Relaxed point defects in ZnAsBa2GaO3 (P21/c)

Each is one defect in a periodic cell, named by the atoms that it adds and removes. Nearby atoms may have rearranged, and its site needn't be the most stable one. Unless it was free, the lattice is the bulk crystal's, which may come from another functional.

Zn in place of one O atom (As16Ba32Ga16O47Zn17, charge +1, atomic moments summing to 0.6 μB), loosely relaxed in r2SCAN:
128
Lattice="0 11.8206 0 0.2863 5.9103 -11.618 -17.0798 0 -0.1116" pbc="T T T"
Zn -16.775 10.348 -11.707
O -11.681 7.782 -11.627
O -4.741 10.136 -11.626
Zn 0.25 13.312 -11.587
O -4.749 16.042 -11.621
Zn 0.233 16.271 -11.595
O -11.768 16.657 -11.313
Ga -11.286 6.298 -10.365
Ga -11.318 12.081 -10.415
O -7.072 9.042 -10.253
Ba -9.747 14.951 -10.255
O -7.112 14.965 -10.262
As -15.39 5.889 -10.208
Ba -2.99 6.013 -10.249
Ba -6.795 6.101 -10.202
O -9.432 6.171 -10.18
As -1.243 8.895 -10.19
Ba -9.601 9.03 -10.16
As -15.307 11.839 -10.248
Ba -2.992 11.923 -10.239
O -9.425 12.022 -10.239
Ba -6.792 12.025 -10.199
As -1.254 14.792 -10.177
Ba -13.544 14.893 -10.184
Ga -5.216 9.183 -10.079
Ga -5.25 15.091 -10.08
Ba -13.906 8.71 -9.951
O -4.769 7.699 -9.137
O -4.792 13.611 -9.137
O -11.835 7.125 -8.781
O -11.742 13.095 -8.843
Zn -16.853 13.279 -8.819
O -4.84 4.634 -8.725
Zn 0.128 7.364 -8.676
Zn 0.195 10.371 -8.695
O -4.827 10.544 -8.717
Zn 0.203 16.214 -8.67
O -11.895 9.976 -8.467
O -11.853 15.933 -8.346
Ga -11.392 8.528 -7.497
Ga -11.375 14.424 -7.467
Ba -9.79 5.694 -7.351
O -9.526 8.665 -7.355
Ba -9.806 11.61 -7.385
O -7.175 5.719 -7.342
As -1.366 5.866 -7.293
Ba -6.86 8.654 -7.281
Ba -3.063 8.766 -7.339
O -7.186 11.611 -7.349
Ba -13.628 11.719 -7.333
As -1.324 11.808 -7.288
O -9.516 14.567 -7.275
Ba -6.88 14.565 -7.306
As -15.396 14.736 -7.317
Ba -3.075 14.666 -7.338
Ga -5.312 5.586 -7.178
Ba -13.647 5.759 -7.243
As -15.5 8.853 -7.247
Ga -5.325 11.495 -7.175
O -4.862 7.07 -6.233
O -4.876 12.98 -6.233
O -11.87 7.595 -5.934
O -11.889 13.517 -5.902
O -4.891 4.23 -5.82
Zn 0.118 4.416 -5.825
Zn 0.029 7.396 -5.793
O -4.901 10.137 -5.818
Zn 0.111 10.388 -5.758
Zn 0.127 13.305 -5.802
O -11.912 10.66 -5.537
O -11.959 4.728 -5.307
Ga -11.443 6.291 -4.564
Ga -11.455 12.141 -4.59
Ba -9.812 3.136 -4.492
O -7.236 3.153 -4.466
As -15.556 5.953 -4.472
Ba -9.859 9.095 -4.485
As -1.392 2.986 -4.387
Ba -3.138 6.017 -4.43
Ba -6.933 6.123 -4.405
O -9.587 6.153 -4.394
As -1.444 8.927 -4.375
Ba -13.719 9.019 -4.429
O -7.243 9.067 -4.447
As -15.472 11.879 -4.421
Ba -3.146 11.938 -4.436
O -9.604 12.024 -4.393
Ba -6.954 12.02 -4.395
Ba -13.765 3.064 -4.334
Ga -5.378 3.274 -4.282
Ga -5.38 9.188 -4.269
O -4.934 1.796 -3.33
O -4.934 7.703 -3.326
Zn -17.001 1.52 -2.987
O -11.989 7.2 -3.022
O -11.99 13.11 -3.041
Zn 0.064 4.415 -2.887
O -4.967 4.634 -2.917
Zn -0.019 7.444 -2.921
Zn 0.042 10.411 -2.921
O -4.963 10.547 -2.914
O -11.999 10.059 -2.606
O -12.033 4.165 -2.07
Ga -11.398 2.479 -1.706
Ba -14.151 6.124 -1.652
Ga -11.538 8.558 -1.692
O -9.575 2.628 -1.626
Ba -9.838 5.835 -1.601
Ba -9.888 11.54 -1.553
Ba -6.983 2.738 -1.498
Ba -3.195 2.854 -1.532
As -15.508 2.959 -1.479
O -7.293 5.721 -1.545
As -1.449 5.891 -1.478
O -9.664 8.655 -1.545
Ba -6.999 8.669 -1.489
Ba -3.207 8.76 -1.517
As -15.62 8.933 -1.534
O -7.303 11.595 -1.534
Ba -13.816 11.73 -1.457
As -1.48 11.815 -1.486
Ga -5.436 5.586 -1.369
Ga -5.444 11.488 -1.365
O -4.995 1.156 -0.43
O -4.989 7.068 -0.425
Zn -12.504 4.355 -0.129
O -12.027 7.63 -0.141
Zn -0.027 1.482 -0.009

Zn in place of one O atom (As16Ba32Ga16O47Zn17, charge -3, atomic moments summing to 0.6 μB), loosely relaxed in r2SCAN:
128
Lattice="0 11.8206 0 0.2863 5.9103 -11.618 -17.0798 0 -0.1116" pbc="T T T"
Zn -16.787 10.348 -11.726
O -11.713 10.452 -11.668
O -4.821 10.31 -11.634
O -11.66 13.34 -11.592
Zn 0.247 13.303 -11.592
O -4.795 16.216 -11.625
O -11.781 16.317 -11.617
Zn 0.209 16.258 -11.596
O -9.496 5.848 -10.254
As -15.372 5.916 -10.308
Ga -11.361 5.896 -10.348
Ba -13.527 8.88 -10.321
Ba -9.701 8.917 -10.324
O -7.073 8.86 -10.29
As -15.324 11.819 -10.269
Ga -11.366 11.853 -10.282
O -7.054 14.774 -10.256
Ba -6.801 5.914 -10.244
Ba -3.077 5.925 -10.177
Ga -5.191 8.881 -10.197
As -1.245 8.869 -10.165
O -9.489 11.781 -10.194
Ba -6.821 11.834 -10.227
Ba -3.086 11.819 -10.194
Ba -13.519 14.707 -10.234
Ba -9.715 14.735 -10.194
Ga -5.171 14.796 -10.185
As -1.296 14.764 -10.167
O -11.826 7.135 -8.998
Zn -16.86 7.396 -8.807
O -4.882 7.44 -8.831
O -11.781 10.241 -8.794
Zn -16.835 10.33 -8.803
O -11.762 13.136 -8.769
O -4.853 13.357 -8.844
O -4.876 4.475 -8.725
O -4.893 10.376 -8.727
Zn 0.184 13.249 -8.736
O -11.775 16.031 -8.732
Zn 0.163 16.254 -8.726
Ga -11.436 8.762 -7.602
Ba -13.748 5.683 -7.543
O -9.551 8.853 -7.495
Ba -9.765 5.768 -7.423
O -7.157 5.86 -7.365
As -15.462 14.738 -7.38
Ga -5.27 5.868 -7.281
As -1.319 5.912 -7.265
Ba -6.911 8.83 -7.339
Ba -3.171 8.839 -7.283
As -15.358 8.852 -7.338
Ba -13.56 11.746 -7.302
Ba -9.82 11.748 -7.302
O -7.147 11.792 -7.346
Ga -5.263 11.768 -7.276
As -1.345 11.796 -7.282
Ga -11.423 14.67 -7.344
O -9.527 14.676 -7.339
Ba -6.864 14.719 -7.331
Ba -3.146 14.759 -7.285
O -11.796 4.253 -5.969
O -4.981 7.304 -5.935
Zn -16.913 7.409 -5.918
O -4.923 13.202 -5.94
O -11.827 13.321 -5.93
O -4.934 4.372 -5.823
Zn 0.119 4.445 -5.781
Zn -12.264 7.431 -5.802
O -4.959 10.265 -5.811
Zn 0.123 10.328 -5.828
Zn 0.044 13.332 -5.818
O -11.947 10.546 -5.553
Ba -13.708 2.947 -4.496
O -7.175 2.932 -4.455
Ga -11.518 5.581 -4.519
As -15.435 5.944 -4.48
Ba -9.792 2.888 -4.444
Ga -5.296 2.979 -4.379
As -1.431 2.988 -4.356
Ba -6.987 5.912 -4.419
Ba -3.242 5.93 -4.382
O -7.263 8.891 -4.432
Ga -5.368 8.89 -4.373
As -1.388 8.867 -4.367
Ba -6.942 11.841 -4.413
Ba -3.215 11.818 -4.388
As -15.562 11.904 -4.447
Ga -11.523 11.939 -4.374
O -9.629 5.707 -4.35
Ba -9.935 9.009 -4.318
O -9.624 11.877 -4.333
Ba -13.877 9.17 -4.173
O -11.932 1.538 -3.069
O -4.967 1.556 -3.025
O -11.961 4.413 -2.967
Zn -16.984 4.502 -3.043
O -5.023 7.473 -3.036
Zn 0.022 1.526 -2.879
O -5.045 4.501 -2.912
Zn 0.059 7.378 -2.901
O -5.034 10.402 -2.92
Zn 0 10.396 -2.878
O -12.022 7.763 -2.757
O -11.886 10.542 -2.786
As -15.548 3.002 -1.571
Ga -11.59 2.961 -1.609
O -9.721 3.011 -1.552
Ba -13.692 6.024 -1.568
Ba -7.023 2.973 -1.53
Ba -3.29 2.976 -1.469
O -7.307 5.947 -1.536
Ga -5.419 5.913 -1.472
As -1.469 5.915 -1.464
Ba -9.988 5.998 -1.544
As -15.622 8.906 -1.488
Ba -7.033 8.886 -1.495
Ba -3.302 8.866 -1.484
Ga -11.592 9.059 -1.478
Ga -5.369 11.825 -1.476
As -1.511 11.848 -1.45
Ba -13.773 11.917 -1.535
Ba -9.889 11.89 -1.505
O -7.252 11.86 -1.54
O -9.703 9.017 -1.418
O -11.962 1.592 -0.215
O -5.065 1.437 -0.11
O -5.077 7.336 -0.127
Zn -0.029 1.528 -0.019

Zn in place of one As atom (As15Ba32Ga16O48Zn17, charge +1), relaxed in r2SCAN:
128
Lattice="0 11.8206 0 0.2863 5.9103 -11.618 -17.0798 0 -0.1116" pbc="T T T"
Zn -16.748 15.959 -11.676
O -4.793 10.126 -11.639
O -4.774 16.039 -11.625
Zn 0.264 7.693 -11.519
O -11.781 10.677 -11.299
O -11.934 16.616 -11.238
Ga -11.34 6.264 -10.37
Ga -11.301 12.155 -10.366
Zn -15.802 5.925 -10.259
Ba -3.003 6.022 -10.25
Ba -9.744 9.08 -10.25
Ba -3.066 11.927 -10.251
O -9.492 6.091 -10.218
Ba -6.846 6.126 -10.192
Ba -13.568 9.027 -10.195
O -7.126 9.055 -10.245
As -1.374 9.071 -10.19
As -15.344 11.847 -10.242
O -9.449 12.017 -10.199
Ba -6.84 12.029 -10.19
As -1.327 14.665 -10.21
Ba -13.587 14.826 -10.182
Ba -9.767 15 -10.246
O -7.141 14.994 -10.249
Ga -5.267 9.188 -10.078
Ga -5.283 15.11 -10.073
O -4.789 7.704 -9.156
O -4.831 13.625 -9.131
Zn -16.856 7.683 -8.923
Zn -16.829 15.96 -8.882
O -11.867 7.182 -8.82
O -11.802 13.088 -8.816
O -4.84 4.646 -8.728
Zn 0.188 10.413 -8.678
O -4.866 10.541 -8.71
Zn 0.174 13.222 -8.695
O -11.844 10.033 -8.394
O -11.892 15.929 -8.382
As -1.078 5.885 -7.488
Ga -11.396 8.538 -7.471
Ga -11.397 14.452 -7.458
Ba -9.828 5.705 -7.35
O -7.201 5.715 -7.34
Ba -13.665 5.792 -7.292
O -9.537 8.647 -7.305
Ba -6.903 8.655 -7.291
Ba -3.083 8.757 -7.337
As -15.383 8.884 -7.328
Ba -9.817 11.621 -7.339
O -7.194 11.629 -7.314
Ba -13.631 11.716 -7.28
O -9.541 14.594 -7.295
Ba -6.914 14.555 -7.288
As -15.38 14.673 -7.328
Ba -3.092 14.659 -7.34
Ga -5.348 5.574 -7.181
Ga -5.335 11.49 -7.158
As -1.342 11.791 -7.242
O -4.831 7.049 -6.268
O -4.842 12.966 -6.226
Zn -16.849 4.417 -5.935
Zn -16.887 7.396 -5.941
O -11.895 7.598 -5.922
Zn -16.908 10.365 -5.894
O -11.877 13.51 -5.904
O -4.911 4.22 -5.825
O -4.904 10.129 -5.81
Zn 0.113 13.281 -5.783
O -11.958 4.764 -5.501
O -11.916 10.663 -5.48
Ga -11.468 6.24 -4.569
Ba -3.135 6.016 -4.478
Ga -11.462 12.153 -4.549
As -1.365 2.994 -4.39
Ba -13.717 3.062 -4.38
Ba -9.888 3.166 -4.439
O -7.26 3.152 -4.438
As -15.452 5.937 -4.442
O -9.611 6.098 -4.407
Ba -6.977 6.119 -4.387
As -1.363 8.898 -4.386
Ba -13.705 8.979 -4.392
Ba -9.884 9.067 -4.444
O -7.259 9.063 -4.43
As -15.453 11.861 -4.423
Ba -3.141 11.927 -4.405
O -9.605 12.024 -4.371
Ba -6.976 12.032 -4.376
Ga -5.403 3.283 -4.269
Ga -5.402 9.191 -4.263
O -4.914 7.699 -3.36
O -4.922 1.801 -3.341
Zn -16.961 1.5 -2.989
Zn -16.981 4.451 -3.028
O -11.945 7.188 -3.016
Zn -16.919 10.328 -2.997
O -11.976 13.077 -2.994
O -4.973 4.649 -2.926
Zn 0.041 7.347 -2.935
O -4.973 10.549 -2.905
O -11.995 4.111 -2.593
O -12.032 10.035 -2.554
Ga -11.541 2.626 -1.655
Ga -11.538 8.537 -1.661
O -7.347 5.703 -1.554
As -15.523 8.762 -1.556
O -9.684 2.749 -1.476
Ba -7.053 2.737 -1.487
Ba -3.228 2.85 -1.542
As -15.528 2.983 -1.518
Ba -9.964 5.703 -1.546
Ba -13.775 5.809 -1.487
As -1.489 5.87 -1.532
O -9.685 8.691 -1.488
Ba -7.061 8.652 -1.481
Ba -3.234 8.747 -1.544
Ba -9.968 11.618 -1.544
O -7.341 11.62 -1.525
Ba -13.828 11.707 -1.476
Ga -5.492 5.577 -1.375
Ga -5.487 11.483 -1.356
As -1.233 11.805 -1.29
O -4.987 1.148 -0.449
O -5.03 7.066 -0.446
O -12.056 1.703 -0.101
O -12.015 7.605 -0.1
Zn -0.026 4.498 -0.01
Zn -0.044 7.309 -0.034

Zn in place of one As atom (As15Ba32Ga16O48Zn17, charge +3), relaxed in r2SCAN:
128
Lattice="0 11.8206 0 0.2863 5.9103 -11.618 -17.0798 0 -0.1116" pbc="T T T"
O -4.752 10.134 -11.626
O -4.76 16.044 -11.628
O -11.778 10.677 -11.285
O -11.964 16.627 -11.231
Ga -11.331 6.263 -10.371
Ga -11.291 12.162 -10.367
Zn -15.86 5.921 -10.259
Ba -3.044 6.023 -10.257
Ba -9.719 9.082 -10.257
Ba -3.052 11.93 -10.256
Ba -9.742 15.002 -10.254
O -9.49 6.084 -10.219
Ba -6.849 6.125 -10.198
As -1.186 8.87 -10.202
Ba -13.51 9.026 -10.199
O -7.118 9.061 -10.248
As -15.292 11.858 -10.244
O -9.445 12.026 -10.196
Ba -6.839 12.039 -10.199
Ba -13.546 14.84 -10.172
As -1.207 14.823 -10.189
O -7.125 14.983 -10.239
Ga -5.271 9.196 -10.081
Ga -5.274 15.116 -10.076
O -4.77 7.713 -9.168
O -4.766 13.629 -9.171
O -11.865 7.181 -8.823
Zn -16.801 10.392 -8.818
O -11.809 13.096 -8.821
Zn -16.839 13.251 -8.815
O -4.829 4.644 -8.725
O -4.83 10.548 -8.725
Zn 0.163 16.059 -8.556
Zn 0.069 7.583 -8.528
O -11.85 10.023 -8.382
O -11.884 15.927 -8.37
Ga -11.379 8.527 -7.47
Ga -11.374 14.446 -7.46
As -15.361 8.805 -7.356
Ba -9.802 5.702 -7.347
O -7.189 5.716 -7.346
As -1.239 5.863 -7.322
O -9.527 8.64 -7.318
Ba -6.917 8.649 -7.285
Ba -3.132 8.76 -7.339
Ba -9.795 11.616 -7.345
O -7.189 11.62 -7.347
Ba -13.589 11.711 -7.287
As -1.31 11.783 -7.322
O -9.525 14.585 -7.302
Ba -6.918 14.563 -7.287
As -15.368 14.746 -7.328
Ba -3.12 14.656 -7.341
Ga -5.34 5.574 -7.176
Ba -13.6 5.789 -7.247
Ga -5.342 11.484 -7.176
O -4.829 7.054 -6.264
O -4.842 12.966 -6.26
Zn -16.903 7.395 -5.855
O -11.882 7.595 -5.916
O -11.875 13.505 -5.912
O -4.899 4.223 -5.822
Zn -16.874 4.424 -5.848
O -4.906 10.133 -5.819
Zn 0.132 10.345 -5.821
Zn 0.104 13.285 -5.825
O -11.944 4.767 -5.474
O -11.922 10.665 -5.474
Ga -11.441 6.247 -4.554
Ga -11.439 12.155 -4.559
Ba -9.867 9.074 -4.451
As -15.461 11.849 -4.496
Ba -3.179 11.924 -4.454
As -1.372 2.979 -4.391
Ba -13.667 3.061 -4.379
Ba -9.866 3.166 -4.445
O -7.257 3.155 -4.438
As -15.455 5.943 -4.385
Ba -3.176 6.017 -4.444
O -9.594 6.107 -4.39
Ba -6.982 6.12 -4.388
As -1.378 8.885 -4.39
Ba -13.664 8.98 -4.387
O -7.261 9.067 -4.436
O -9.591 12.024 -4.381
Ba -6.98 12.034 -4.389
Ga -5.408 3.287 -4.273
Ga -5.412 9.198 -4.268
O -4.911 1.801 -3.36
O -4.919 7.709 -3.359
Zn -16.956 10.342 -3.09
Zn -16.965 13.311 -3.083
Zn -17.002 4.436 -3.007
O -11.945 7.191 -3.009
O -11.956 13.089 -3.009
O -4.97 4.642 -2.916
Zn 0.034 7.369 -2.897
O -4.966 10.549 -2.913
O -11.999 4.113 -2.573
O -12.011 10.03 -2.553
Ga -11.517 2.627 -1.655
Ga -11.515 8.534 -1.656
Ba -3.264 2.852 -1.554
O -9.668 2.75 -1.484
Ba -7.055 2.741 -1.483
As -15.503 2.913 -1.52
Ba -9.935 5.702 -1.537
O -7.33 5.704 -1.536
Ba -13.733 5.812 -1.477
As -1.45 5.865 -1.461
O -9.67 8.684 -1.477
Ba -7.062 8.654 -1.477
Ba -3.273 8.74 -1.549
As -15.52 8.857 -1.533
Ba -9.938 11.622 -1.546
O -7.331 11.62 -1.535
Ba -13.757 11.726 -1.521
As -1.388 11.805 -1.464
Ga -5.482 5.575 -1.366
Ga -5.482 11.485 -1.366
O -4.982 1.149 -0.455
O -4.994 7.061 -0.45
Zn -0.09 1.651 -0.163
Zn -0.109 10.127 -0.2
O -12.044 1.701 -0.107
Zn -17.002 4.475 -0.116
Zn -17.063 7.338 -0.117
O -12.023 7.609 -0.098

Zn in place of one As atom (As15Ba32Ga16O48Zn17, charge -1), loosely relaxed in r2SCAN:
128
Lattice="0 11.8206 0 0.2863 5.9103 -11.618 -17.0798 0 -0.1116" pbc="T T T"
Zn -16.75 7.506 -11.576
O -4.83 10.132 -11.617
O -4.772 16.045 -11.608
Zn -16.636 16.154 -11.571
O -11.665 16.236 -11.606
O -11.752 10.602 -11.321
Ga -11.68 5.999 -10.356
Zn -15.14 5.936 -10.284
Ba -9.833 8.898 -10.252
As -15.377 11.834 -10.251
Ga -11.302 12.067 -10.334
O -9.706 5.952 -10.22
Ba -3.013 6.014 -10.238
Ba -6.921 6.092 -10.167
Ba -13.532 8.952 -10.198
O -7.146 8.989 -10.236
As -1.337 8.98 -10.183
Ba -3.05 11.915 -10.242
O -9.446 11.975 -10.166
Ba -6.856 11.996 -10.177
As -1.314 14.731 -10.213
Ba -13.561 14.78 -10.234
Ba -9.731 14.936 -10.231
O -7.112 14.979 -10.239
Ga -5.286 9.147 -10.073
Ga -5.258 15.088 -10.064
O -4.813 7.675 -9.127
O -4.814 13.607 -9.114
Zn -16.739 7.466 -9.001
Zn -16.776 16.168 -8.985
O -11.794 13.087 -8.824
O -4.856 4.637 -8.714
O -11.746 7.277 -8.749
Zn 0.184 10.355 -8.691
O -4.886 10.521 -8.697
Zn 0.167 13.277 -8.717
O -11.872 15.936 -8.451
O -11.829 10.092 -8.421
Ga -11.396 14.46 -7.479
Ba -9.879 5.749 -7.386
O -7.209 5.742 -7.36
As -1.17 5.883 -7.419
Ga -11.386 8.619 -7.422
As -15.396 14.741 -7.385
Ba -13.61 5.858 -7.312
Ba -6.924 8.683 -7.257
Ba -3.081 8.75 -7.336
As -15.407 8.866 -7.33
Ba -9.814 11.612 -7.33
Ba -13.637 11.729 -7.299
O -7.176 11.656 -7.301
As -1.35 11.799 -7.271
O -9.542 14.62 -7.297
Ba -6.917 14.563 -7.277
Ba -3.078 14.675 -7.335
Ga -5.355 5.6 -7.183
O -9.521 8.756 -7.234
Ga -5.321 11.505 -7.149
O -4.86 7.064 -6.238
O -4.833 12.98 -6.213
Zn -16.889 4.421 -5.957
Zn -16.916 7.392 -5.961
O -11.879 7.634 -5.887
Zn -16.923 10.359 -5.91
O -11.89 13.527 -5.929
O -4.933 4.235 -5.816
O -4.906 10.143 -5.786
Zn 0.113 13.308 -5.822
O -11.943 4.795 -5.517
O -11.921 10.676 -5.55
Ga -11.463 12.131 -4.56
Ba -3.146 6.026 -4.465
Ga -11.482 6.264 -4.531
As -15.485 11.877 -4.455
As -1.38 2.994 -4.392
Ba -13.717 3.075 -4.411
Ba -9.917 3.182 -4.441
O -7.267 3.159 -4.429
As -15.477 5.921 -4.44
O -9.616 6.102 -4.378
Ba -7.009 6.136 -4.377
As -1.377 8.9 -4.387
Ba -13.682 8.967 -4.384
Ba -9.931 9.072 -4.358
O -7.257 9.078 -4.393
Ba -3.141 11.932 -4.401
O -9.603 12.033 -4.407
Ba -7 12.036 -4.358
Ga -5.412 3.291 -4.26
Ga -5.401 9.205 -4.234
O -4.936 1.81 -3.327
O -4.916 7.71 -3.332
O -11.978 13.127 -3.064
Zn -16.987 1.497 -2.989
Zn -16.991 4.438 -3.014
O -11.954 7.237 -2.998
Zn -16.968 10.343 -2.987
O -4.992 4.659 -2.911
Zn 0.046 7.355 -2.933
O -4.986 10.57 -2.879
O -11.964 10.078 -2.72
O -12.002 4.134 -2.625
Ga -11.566 2.653 -1.664
As -15.55 8.802 -1.569
Ba -13.768 11.701 -1.57
O -9.699 2.753 -1.498
Ba -7.088 2.761 -1.476
As -15.539 2.943 -1.499
Ba -3.231 2.857 -1.526
O -7.353 5.738 -1.541
Ba -13.746 5.832 -1.499
Ba -10.023 5.799 -1.532
As -1.49 5.873 -1.518
O -9.685 8.719 -1.45
Ba -7.081 8.671 -1.46
Ga -11.574 8.785 -1.457
Ba -3.221 8.766 -1.525
O -7.345 11.639 -1.482
Ba -9.999 11.671 -1.486
Ga -5.5 5.598 -1.364
As -1.299 11.809 -1.351
Ga -5.491 11.505 -1.325
O -5.002 1.173 -0.416
O -5.021 7.073 -0.424
O -12.06 1.602 -0.194
O -11.999 7.493 -0.112
Zn -0.028 4.44 -0.005
Zn -0.048 7.369 -0.03

Zn in place of one As atom (As15Ba32Ga16O48Zn17, charge -3), loosely relaxed in r2SCAN:
128
Lattice="0 11.8206 0 0.2863 5.9103 -11.618 -17.0798 0 -0.1116" pbc="T T T"
Zn -16.538 7.329 -11.668
Zn -16.532 16.322 -11.662
O -4.826 10.138 -11.601
O -4.768 16.049 -11.601
O -11.77 10.595 -11.322
Ga -11.301 12.076 -10.362
Zn -15.077 5.926 -10.282
Ga -11.807 6.08 -10.289
As -15.381 11.847 -10.264
Ba -13.583 14.799 -10.28
O -9.81 5.931 -10.215
Ba -2.94 6.008 -10.228
Ba -6.87 6.101 -10.157
Ba -9.865 8.944 -10.229
As -1.246 8.881 -10.195
Ba -13.592 8.99 -10.192
O -7.143 8.975 -10.223
Ba -3.001 11.924 -10.229
O -9.442 11.962 -10.171
Ba -6.865 11.992 -10.169
As -1.227 14.82 -10.2
Ba -9.779 14.953 -10.242
O -7.121 14.971 -10.235
Ga -5.28 9.154 -10.058
Ga -5.26 15.092 -10.059
O -4.81 7.676 -9.115
O -4.814 13.61 -9.115
Zn -16.597 4.533 -8.916
Zn -16.618 7.3 -8.935
O -11.795 13.118 -8.872
O -4.876 4.646 -8.709
O -11.758 7.331 -8.718
Zn 0.191 10.326 -8.718
O -4.901 10.533 -8.695
Zn 0.179 13.324 -8.727
O -11.881 15.96 -8.483
O -11.824 10.124 -8.428
Ga -11.428 14.485 -7.499
Ba -9.898 5.745 -7.385
O -7.214 5.759 -7.361
Ga -11.403 8.665 -7.393
Ba -13.65 5.845 -7.306
As -1.314 5.875 -7.31
Ba -6.924 8.696 -7.257
Ba -3.053 8.746 -7.343
As -15.414 8.901 -7.322
Ba -9.887 11.663 -7.259
O -7.194 11.662 -7.275
Ba -13.636 11.779 -7.277
As -1.339 11.792 -7.282
O -9.546 14.643 -7.341
Ba -6.926 14.575 -7.27
As -15.409 14.7 -7.33
Ba -3.052 14.691 -7.342
Ga -5.354 5.607 -7.165
O -9.524 8.758 -7.231
Ga -5.333 11.509 -7.134
O -4.893 7.078 -6.213
O -4.853 12.998 -6.215
Zn -16.933 4.411 -5.987
O -11.892 13.537 -5.99
Zn 0.105 7.396 -5.884
O -11.879 7.631 -5.883
Zn -16.927 10.353 -5.9
O -4.971 4.232 -5.804
O -4.909 10.143 -5.787
Zn 0.124 13.298 -5.804
O -11.921 10.637 -5.614
O -11.916 4.794 -5.508
Ba -13.692 3.032 -4.451
Ba -9.992 3.062 -4.47
As -15.49 5.93 -4.514
Ga -11.484 6.274 -4.534
As -1.406 2.984 -4.385
O -7.294 3.112 -4.418
Ba -3.144 6.013 -4.443
O -9.613 6.135 -4.358
Ba -7.002 6.102 -4.372
As -1.414 8.891 -4.396
Ba -13.738 8.951 -4.42
Ba -9.849 8.991 -4.393
O -7.229 9.038 -4.402
As -15.515 11.854 -4.406
Ba -3.137 11.937 -4.409
Ga -5.433 3.266 -4.25
O -9.612 11.911 -4.319
Ba -7.007 12.004 -4.343
Ga -5.376 9.184 -4.235
Ga -11.483 11.759 -4.239
O -4.959 1.793 -3.303
O -4.918 7.698 -3.305
Zn -16.981 4.463 -3.061
O -11.95 13.142 -3.052
O -11.966 7.301 -3.019
Zn 0.06 7.357 -2.97
Zn 0.029 1.494 -2.854
O -5.032 4.637 -2.898
O -11.832 10.237 -2.896
Zn 0.052 10.338 -2.869
O -5.011 10.559 -2.878
O -11.979 4.143 -2.628
Ga -11.567 2.661 -1.655
As -15.543 3.009 -1.6
As -15.545 8.781 -1.616
O -9.692 2.739 -1.473
Ba -7.078 2.777 -1.461
Ba -3.2 2.845 -1.505
Ba -13.758 5.843 -1.522
Ba -10.03 5.802 -1.541
O -7.35 5.759 -1.516
As -1.474 5.882 -1.504
O -9.67 8.749 -1.531
Ba -7.059 8.682 -1.456
Ba -3.183 8.771 -1.508
Ga -11.56 8.852 -1.513
Ba -13.818 11.748 -1.545
O -7.323 11.657 -1.451
Ba -9.965 11.7 -1.362
As -1.44 11.792 -1.447
Ga -5.493 5.599 -1.343
Ga -5.46 11.515 -1.318
O -5.008 1.179 -0.381
O -5.011 7.074 -0.405
O -12.081 1.64 -0.177
O -11.933 7.452 -0.167
O -11.99 10.198 -0.184
Zn -0.02 4.403 -0.014
Zn -0.035 7.424 -0.023
